Relaxed surfaces of Ti3InC (Pm-3m)

Miller indices refer to the conventional cell with roughly a = 4.2 Å. A slab's termination, or an adsorbate's site, needn't be the most stable one. Unless it was free, the lattice is the bulk crystal's, which may come from another functional.

A (100) slab (3 C, 3 In and 9 Ti atoms), relaxed in r2SCAN with the first 7 atoms held:
15
Lattice="4.2317 0 0 0 4.2317 0 0 0 25.2792" pbc="T T F"
In 0 0 6.099
Ti 2.116 2.116 6.174
Ti 2.116 0 8.219
Ti 0 2.116 8.219
C 2.116 2.116 8.229
In 0 0 10.332
Ti 2.116 2.116 10.332
Ti 2.116 0 12.442
Ti 0 2.116 12.442
C 2.116 2.116 12.451
In 0 0 14.565
Ti 2.116 2.116 14.562
Ti 2.116 0 16.584
Ti 0 2.116 16.584
C 2.116 2.116 16.822

A (100) slab with H added as an adsorbate (12 C, 1 H, 12 In and 36 Ti atoms), relaxed in r2SCAN with the first 28 atoms held:
61
Lattice="8.4634 0 0 0 8.4634 0 0 0 25.2792" pbc="T T F"
In 0 0 6.099
In 4.232 0 6.099
In 0 4.232 6.099
In 4.232 4.232 6.099
Ti 2.116 2.116 6.174
Ti 6.348 2.116 6.174
Ti 2.116 6.348 6.174
Ti 6.348 6.348 6.174
Ti 2.116 0 8.219
Ti 6.348 0 8.219
Ti 0 2.116 8.219
C 2.116 2.116 8.229
Ti 4.232 2.116 8.219
C 6.348 2.116 8.229
Ti 2.116 4.232 8.219
Ti 6.348 4.232 8.219
Ti 0 6.348 8.219
C 2.116 6.348 8.229
Ti 4.232 6.348 8.219
C 6.348 6.348 8.229
In 0 0 10.332
In 4.232 0 10.332
Ti 2.116 2.116 10.332
Ti 6.348 2.116 10.332
In 0 4.232 10.332
In 4.232 4.232 10.332
Ti 2.116 6.348 10.332
Ti 6.348 6.348 10.332
Ti 2.125 0 12.431
Ti 6.339 0 12.431
Ti 0 2.125 12.431
Ti 4.232 2.116 12.45
Ti 2.116 4.232 12.45
Ti 6.347 4.232 12.45
Ti 0 6.339 12.431
Ti 4.232 6.347 12.45
C 2.117 2.117 12.451
C 6.346 2.117 12.451
C 2.117 6.346 12.451
C 6.346 6.346 12.451
In 0 0 14.484
In 4.232 0 14.567
Ti 2.109 2.109 14.563
Ti 6.355 2.109 14.563
In 0 4.232 14.567
In 4.232 4.232 14.573
Ti 2.109 6.355 14.563
Ti 6.355 6.355 14.563
Ti 2.093 0 16.575
Ti 6.371 0 16.575
Ti 0 2.093 16.575
Ti 4.232 2.113 16.572
Ti 2.113 4.232 16.572
Ti 6.35 4.232 16.572
Ti 4.232 6.35 16.572
Ti 0 6.371 16.575
C 2.12 2.12 16.828
C 6.343 2.12 16.828
C 2.12 6.343 16.828
C 6.343 6.343 16.828
H 0 0 17.274
